Relaxed structures: P63/mmc AgAlO2(10-10) on Pnnm CaCl2(010)

3 cells of AgAlO2(10-10) on 4 of CaCl2(010), with [1-210] along [001]; the film is strained by +1.5% and −3.8% in the plane and +1.0% along its normal. The learned potential PET-MAD placed the film on the substrate, for up to three pairs of terminations. DFT then relaxed up to 6 Å on each side of the interface, with the rest of the substrate held and the rest of the film rigid, and the same atoms of each slab alone.

The interface (48 Ag, 48 Al, 24 Ca, 48 Cl and 96 O atoms), relaxed in r2SCAN+rVV10:
264
Lattice="8.2848 0 0 0 12.407 0 0 0 53.76" pbc="T T F"
Cl 0.005 4.192 7.422
Cl 4.147 4.192 7.422
Cl 0.005 10.395 7.422
Cl 4.147 10.395 7.422
Ca 2.074 3.147 8.707
Ca 6.217 3.147 8.707
Ca 2.074 9.351 8.707
Ca 6.217 9.351 8.707
Cl 0.004 1.544 9.663
Cl 4.147 1.544 9.663
Cl 0.004 7.747 9.663
Cl 4.147 7.747 9.663
Cl 2.073 4.706 10.91
Cl 6.215 4.706 10.91
Cl 2.073 10.91 10.91
Cl 6.215 10.91 10.91
Ca 0 0 11.901
Ca 4.143 0 11.901
Ca 0 6.204 11.901
Ca 4.143 6.204 11.901
Cl 2.071 1.423 12.974
Cl 6.214 1.423 12.974
Cl 2.071 7.627 12.974
Cl 6.214 7.627 12.974
Cl 0 4.525 14.049
Cl 4.142 4.525 14.049
Cl 0 10.728 14.049
Cl 4.142 10.728 14.049
Ca 2.071 3.102 15.129
Ca 6.214 3.102 15.129
Ca 2.071 9.305 15.129
Ca 6.214 9.305 15.129
Cl 0 1.679 16.21
Cl 4.142 1.679 16.21
Cl 0 7.882 16.21
Cl 4.142 7.882 16.21
Cl 2.071 4.78 17.284
Cl 6.214 4.78 17.284
Cl 2.071 10.984 17.284
Cl 6.214 10.984 17.284
Ca 0 0 18.365
Ca 4.142 0 18.365
Ca 0 6.204 18.365
Ca 4.142 6.204 18.365
Cl 2.071 1.423 19.445
Cl 6.214 1.423 19.445
Cl 2.071 7.627 19.445
Cl 6.214 7.627 19.445
Cl 0 4.525 20.52
Cl 4.142 4.525 20.52
Cl 0 10.728 20.52
Cl 4.142 10.728 20.52
Ca 2.071 3.07 21.604
Ca 6.211 3.071 21.603
Ca 2.097 9.35 21.657
Ca 6.185 9.35 21.657
Cl 8.282 1.34 22.056
Cl 4.141 1.417 22.288
Cl 8.282 8.125 22.834
Cl 4.14 8.123 23.002
Cl 2.146 5.246 23.363
Cl 6.125 5.245 23.364
Cl 2.148 11.006 24.083
Cl 6.127 11.007 24.085
Ca 8.28 0.21 24.489
Cl 1.87 2.237 24.571
Cl 6.405 2.237 24.575
Ca 8.277 6.133 24.696
Ca 4.135 0.429 24.823
Ca 4.135 6.06 24.975
Cl 1.855 7.707 26.025
Cl 6.412 7.707 26.026
Ag 8.27 2.839 26.67
O 8.27 0.459 26.847
O 8.269 5.095 26.822
O 2.802 0.483 26.938
O 5.452 0.484 26.938
Ag 2.754 2.792 26.928
Ag 5.499 2.795 26.925
O 2.811 4.995 26.94
O 5.441 4.999 26.937
Al 1.392 5.816 27.792
Al 6.86 5.819 27.789
Al 1.376 12.173 27.83
Al 6.878 12.173 27.829
Al 4.127 12.142 27.925
Al 4.125 5.636 28.009
Ag 2.749 8.897 28.505
Ag 5.503 8.898 28.505
Ag 8.268 8.936 28.468
O 8.269 11.072 28.534
O 8.268 6.804 28.627
O 2.737 11.045 28.574
O 5.516 11.046 28.573
O 2.778 6.748 28.71
O 5.473 6.749 28.709
Ag 1.352 2.716 29.414
Ag 6.9 2.716 29.414
O 1.358 4.819 29.444
O 6.893 4.82 29.442
O 1.366 0.592 29.489
O 6.887 0.593 29.489
Ag 4.126 2.659 29.471
O 4.126 0.562 29.551
O 4.126 4.75 29.585
Al 8.268 5.797 30.29
Al 2.738 11.957 30.326
Al 5.515 11.958 30.326
Al 8.268 11.979 30.3
Al 2.73 5.784 30.352
Al 5.521 5.785 30.352
Ag 1.362 8.864 31.066
Ag 4.126 8.854 31.076
Ag 6.89 8.865 31.066
O 1.356 10.998 31.109
O 4.126 10.984 31.124
O 6.896 10.999 31.109
O 1.355 6.74 31.157
O 4.125 6.732 31.177
O 6.896 6.74 31.156
O 2.743 0.523 31.981
O 5.51 0.523 31.981
O 8.269 0.531 31.973
Ag 2.74 2.653 31.979
Ag 5.512 2.653 31.979
Ag 8.268 2.661 31.967
O 2.736 4.779 31.987
O 5.514 4.779 31.987
O 8.267 4.783 31.963
Al 1.364 5.756 32.814
Al 4.125 5.756 32.814
Al 6.887 5.756 32.814
Al 1.365 11.959 32.811
Al 4.127 11.959 32.811
Al 6.888 11.959 32.811
O 2.745 6.729 33.648
O 5.507 6.729 33.648
O 8.269 6.729 33.648
Ag 2.745 8.857 33.639
Ag 5.507 8.857 33.639
Ag 8.268 8.857 33.639
O 2.744 10.985 33.647
O 5.506 10.985 33.647
O 8.267 10.985 33.647
O 1.366 0.524 34.486
O 4.127 0.524 34.486
O 6.889 0.524 34.486
Ag 1.365 2.654 34.496
Ag 4.126 2.654 34.496
Ag 6.888 2.654 34.496
O 1.363 4.783 34.49
O 4.124 4.783 34.49
O 6.886 4.783 34.49
Al 2.744 5.756 35.325
Al 5.506 5.756 35.325
Al 8.268 5.756 35.325
Al 2.746 11.959 35.322
Al 5.507 11.959 35.322
Al 8.269 11.959 35.322
Ag 1.364 8.857 36.149
Ag 4.126 8.857 36.149
Ag 6.888 8.857 36.149
O 1.365 6.729 36.159
O 4.126 6.729 36.159
O 6.888 6.729 36.159
O 1.363 10.985 36.157
O 4.125 10.985 36.157
O 6.886 10.985 36.157
O 2.746 0.524 36.997
O 5.508 0.524 36.997
O 8.27 0.524 36.997
Ag 2.745 2.654 37.007
Ag 5.507 2.654 37.007
Ag 8.269 2.654 37.007
O 2.743 4.783 37.001
O 5.505 4.783 37.001
O 8.267 4.783 37.001
Al 1.364 5.756 37.835
Al 4.125 5.756 37.835
Al 6.887 5.756 37.835
Al 1.365 11.959 37.832
Al 4.127 11.959 37.832
Al 6.888 11.959 37.832
O 2.745 6.729 38.669
O 5.507 6.729 38.669
O 8.269 6.729 38.669
Ag 2.745 8.857 38.66
Ag 5.507 8.857 38.66
Ag 8.268 8.857 38.66
O 2.744 10.985 38.668
O 5.506 10.985 38.668
O 8.267 10.985 38.668
O 1.366 0.524 39.508
O 4.127 0.524 39.508
O 6.889 0.524 39.508
Ag 1.365 2.654 39.517
Ag 4.126 2.654 39.517
Ag 6.888 2.654 39.517
O 1.363 4.783 39.511
O 4.124 4.783 39.511
O 6.886 4.783 39.511
Al 2.744 5.756 40.346
Al 5.506 5.756 40.346
Al 8.268 5.756 40.346
Al 2.746 11.959 40.343
Al 5.507 11.959 40.343
Al 8.269 11.959 40.343
O 1.364 6.718 41.172
O 4.125 6.718 41.172
O 6.887 6.718 41.172
Ag 1.366 8.858 41.192
Ag 4.127 8.858 41.192
Ag 6.889 8.858 41.192
O 1.364 10.995 41.17
O 4.126 10.995 41.17
O 6.887 10.995 41.17
O 2.745 0.542 42.025
O 5.507 0.542 42.025
O 8.269 0.542 42.025
O 2.744 4.764 42.028
O 5.506 4.764 42.028
O 8.267 4.764 42.028
Ag 2.746 2.654 42.065
Ag 5.508 2.654 42.065
Ag 8.269 2.654 42.065
Al 1.363 5.736 42.84
Al 4.125 5.736 42.84
Al 6.887 5.736 42.84
Al 1.364 11.978 42.837
Al 4.126 11.978 42.837
Al 6.888 11.978 42.837
O 2.745 6.734 43.612
O 5.506 6.734 43.612
O 8.268 6.734 43.612
O 2.745 10.98 43.61
O 5.506 10.98 43.61
O 8.268 10.98 43.61
Ag 2.745 8.858 43.727
Ag 5.507 8.858 43.727
Ag 8.268 8.858 43.727
O 1.363 0.499 44.624
O 4.125 0.499 44.624
O 6.887 0.499 44.624
Ag 1.366 2.654 44.633
Ag 4.127 2.654 44.633
Ag 6.889 2.654 44.633
O 1.362 4.806 44.626
O 4.124 4.806 44.626
O 6.885 4.806 44.626
Al 2.744 5.969 45.306
Al 5.506 5.969 45.306
Al 8.267 5.969 45.306
Al 2.745 11.744 45.304
Al 5.506 11.744 45.304
Al 8.268 11.744 45.304
O 1.363 10.97 46.149
O 4.125 10.97 46.149
O 6.886 10.97 46.149
O 1.363 6.743 46.151
O 4.124 6.743 46.151
O 6.886 6.743 46.151
Ag 1.366 8.857 46.334
Ag 4.128 8.857 46.334
Ag 6.89 8.857 46.334

The slab of Pnnm CaCl2(010) alone (24 Ca and 48 Cl atoms), relaxed in r2SCAN+rVV10:
72
Lattice="8.2848 0 0 0 12.407 0 0 0 32" pbc="T T F"
Cl 0.005 4.192 6.672
Cl 4.147 4.192 6.672
Cl 0.005 10.395 6.672
Cl 4.147 10.395 6.672
Ca 2.074 3.147 7.957
Ca 6.217 3.147 7.957
Ca 2.074 9.351 7.957
Ca 6.217 9.351 7.957
Cl 0.004 1.544 8.913
Cl 4.147 1.544 8.913
Cl 0.004 7.747 8.913
Cl 4.147 7.747 8.913
Cl 2.073 4.706 10.16
Cl 6.215 4.706 10.16
Cl 2.073 10.91 10.16
Cl 6.215 10.91 10.16
Ca 0 0 11.151
Ca 4.143 0 11.151
Ca 0 6.204 11.151
Ca 4.143 6.204 11.151
Cl 2.071 1.423 12.224
Cl 6.214 1.423 12.224
Cl 2.071 7.627 12.224
Cl 6.214 7.627 12.224
Cl 0 4.525 13.299
Cl 4.142 4.525 13.299
Cl 0 10.728 13.299
Cl 4.142 10.728 13.299
Ca 2.071 3.102 14.379
Ca 6.214 3.102 14.379
Ca 2.071 9.305 14.379
Ca 6.214 9.305 14.379
Cl 0 1.679 15.46
Cl 4.142 1.679 15.46
Cl 0 7.882 15.46
Cl 4.142 7.882 15.46
Cl 2.071 4.78 16.534
Cl 6.214 4.78 16.534
Cl 2.071 10.984 16.534
Cl 6.214 10.984 16.534
Ca 0 0 17.615
Ca 4.142 0 17.615
Ca 0 6.204 17.615
Ca 4.142 6.204 17.615
Cl 2.071 1.423 18.695
Cl 6.214 1.423 18.695
Cl 2.071 7.627 18.695
Cl 6.214 7.627 18.695
Cl 0 4.525 19.77
Cl 4.142 4.525 19.77
Cl 0 10.728 19.77
Cl 4.142 10.728 19.77
Ca 2.071 3.101 20.848
Ca 6.213 3.102 20.847
Ca 2.071 9.303 20.848
Ca 6.213 9.304 20.847
Cl 0 1.596 21.825
Cl 4.144 1.6 21.832
Cl 0 7.802 21.831
Cl 4.144 7.804 21.835
Cl 2.073 4.643 23.087
Cl 6.221 4.643 23.085
Cl 2.075 10.844 23.086
Cl 6.218 10.845 23.084
Ca 4.145 0.046 24.037
Ca 0.003 0.05 24.036
Ca 0.003 6.254 24.038
Ca 4.145 6.252 24.035
Cl 2.076 1.098 25.312
Cl 6.217 1.087 25.328
Cl 2.077 7.296 25.322
Cl 6.214 7.288 25.328

The strained slab of P63/mmc AgAlO2(10-10) alone (48 Ag, 48 Al and 96 O atoms), relaxed in r2SCAN+rVV10:
192
Lattice="8.2848 0 0 0 12.407 0 0 0 33.6" pbc="T T F"
Ag 2.744 2.647 7.065
Ag 5.505 2.647 7.065
Ag 8.267 2.647 7.065
O 2.743 0.539 7.229
O 5.505 0.539 7.228
O 8.266 0.539 7.229
O 2.743 4.754 7.232
O 5.504 4.754 7.232
O 8.266 4.754 7.232
Al 1.362 5.53 8.078
Al 4.123 5.53 8.078
Al 6.885 5.53 8.078
Al 1.362 12.171 8.075
Al 4.124 12.171 8.075
Al 6.886 12.171 8.075
Ag 2.743 8.851 8.74
Ag 5.505 8.851 8.74
Ag 8.267 8.851 8.74
O 2.743 11.002 8.749
O 5.505 11.002 8.749
O 8.266 11.002 8.749
O 2.743 6.7 8.75
O 5.504 6.7 8.75
O 8.266 6.7 8.75
Ag 1.362 2.648 9.659
Ag 4.124 2.648 9.659
Ag 6.885 2.648 9.659
O 1.363 0.525 9.759
O 4.124 0.525 9.759
O 6.885 0.525 9.759
O 1.361 4.77 9.762
O 4.123 4.77 9.762
O 6.885 4.77 9.762
Al 2.742 5.771 10.539
Al 5.504 5.771 10.539
Al 8.265 5.771 10.539
Al 2.743 11.932 10.537
Al 5.505 11.932 10.537
Al 8.267 11.932 10.537
O 1.362 6.742 11.347
O 4.123 6.742 11.347
O 6.885 6.742 11.347
Ag 1.362 8.852 11.31
Ag 4.124 8.852 11.31
Ag 6.885 8.852 11.31
O 1.363 10.962 11.346
O 4.124 10.961 11.346
O 6.886 10.962 11.346
O 2.743 0.509 12.201
O 5.505 0.509 12.201
O 8.267 0.509 12.201
Ag 2.743 2.649 12.191
Ag 5.505 2.649 12.191
Ag 8.266 2.649 12.191
O 2.742 4.789 12.204
O 5.503 4.789 12.204
O 8.265 4.789 12.204
Al 1.361 5.752 13.036
Al 4.123 5.752 13.036
Al 6.884 5.752 13.036
Al 1.363 11.954 13.033
Al 4.124 11.954 13.033
Al 6.886 11.954 13.033
O 2.743 6.725 13.87
O 5.505 6.725 13.87
O 8.266 6.725 13.87
Ag 2.743 8.853 13.86
Ag 5.504 8.853 13.86
Ag 8.266 8.853 13.86
O 2.742 10.981 13.868
O 5.503 10.981 13.868
O 8.265 10.981 13.868
O 1.363 0.52 14.708
O 4.125 0.52 14.708
O 6.886 0.52 14.708
Ag 1.362 2.65 14.718
Ag 4.124 2.65 14.718
Ag 6.885 2.65 14.718
O 1.36 4.779 14.712
O 4.122 4.779 14.712
O 6.883 4.779 14.712
Al 2.742 5.752 15.546
Al 5.504 5.752 15.546
Al 8.265 5.752 15.546
Al 2.743 11.954 15.543
Al 5.505 11.954 15.543
Al 8.267 11.954 15.543
O 1.362 6.725 16.38
O 4.124 6.725 16.38
O 6.885 6.725 16.38
Ag 1.362 8.853 16.371
Ag 4.124 8.853 16.371
Ag 6.885 8.853 16.371
O 1.361 10.981 16.379
O 4.122 10.981 16.379
O 6.884 10.981 16.379
O 2.744 0.52 17.218
O 5.506 0.52 17.218
O 8.267 0.52 17.218
Ag 2.743 2.65 17.228
Ag 5.504 2.65 17.228
Ag 8.266 2.65 17.228
O 2.741 4.779 17.222
O 5.503 4.779 17.222
O 8.264 4.779 17.222
Al 1.361 5.752 18.057
Al 4.123 5.752 18.057
Al 6.885 5.752 18.057
Al 1.363 11.954 18.054
Al 4.124 11.954 18.054
Al 6.886 11.954 18.054
O 2.743 6.725 18.891
O 5.505 6.725 18.891
O 8.266 6.725 18.891
Ag 2.743 8.853 18.881
Ag 5.504 8.853 18.881
Ag 8.266 8.853 18.881
O 2.742 10.981 18.89
O 5.503 10.981 18.89
O 8.265 10.981 18.89
O 1.363 0.52 19.729
O 4.125 0.52 19.729
O 6.886 0.52 19.729
Ag 1.362 2.65 19.739
Ag 4.124 2.65 19.739
Ag 6.885 2.65 19.739
O 1.36 4.779 19.733
O 4.122 4.779 19.733
O 6.883 4.779 19.733
Al 2.742 5.752 20.567
Al 5.504 5.752 20.567
Al 8.265 5.752 20.567
Al 2.743 11.954 20.564
Al 5.505 11.954 20.564
Al 8.267 11.954 20.564
O 1.361 6.714 21.394
O 4.123 6.714 21.394
O 6.885 6.714 21.394
Ag 1.363 8.854 21.413
Ag 4.125 8.854 21.413
Ag 6.886 8.854 21.413
O 1.362 10.991 21.392
O 4.123 10.991 21.392
O 6.885 10.991 21.392
O 2.743 0.538 22.247
O 5.505 0.538 22.247
O 8.266 0.538 22.247
O 2.742 4.76 22.249
O 5.503 4.76 22.249
O 8.265 4.76 22.249
Ag 2.744 2.65 22.287
Ag 5.505 2.65 22.287
Ag 8.267 2.65 22.287
Al 1.361 5.732 23.061
Al 4.123 5.732 23.061
Al 6.884 5.732 23.061
Al 1.362 11.974 23.058
Al 4.123 11.974 23.058
Al 6.885 11.974 23.058
O 2.742 6.73 23.833
O 5.504 6.73 23.833
O 8.265 6.73 23.833
O 2.742 10.976 23.832
O 5.504 10.976 23.832
O 8.266 10.976 23.832
Ag 2.743 8.854 23.948
Ag 5.504 8.854 23.948
Ag 8.266 8.854 23.948
O 1.361 0.495 24.846
O 4.123 0.495 24.846
O 6.884 0.495 24.846
O 1.36 4.802 24.848
O 4.121 4.802 24.848
O 6.883 4.802 24.848
Ag 1.363 2.65 24.854
Ag 4.125 2.65 24.854
Ag 6.886 2.65 24.854
Al 2.741 5.965 25.528
Al 5.503 5.965 25.528
Al 8.265 5.965 25.528
Al 2.742 11.74 25.526
Al 5.504 11.74 25.526
Al 8.265 11.74 25.526
O 1.36 6.739 26.373
O 4.122 6.739 26.373
O 6.884 6.739 26.373
O 1.361 10.966 26.37
O 4.122 10.966 26.37
O 6.884 10.966 26.37
Ag 1.364 8.852 26.556
Ag 4.126 8.852 26.556
Ag 6.887 8.852 26.556
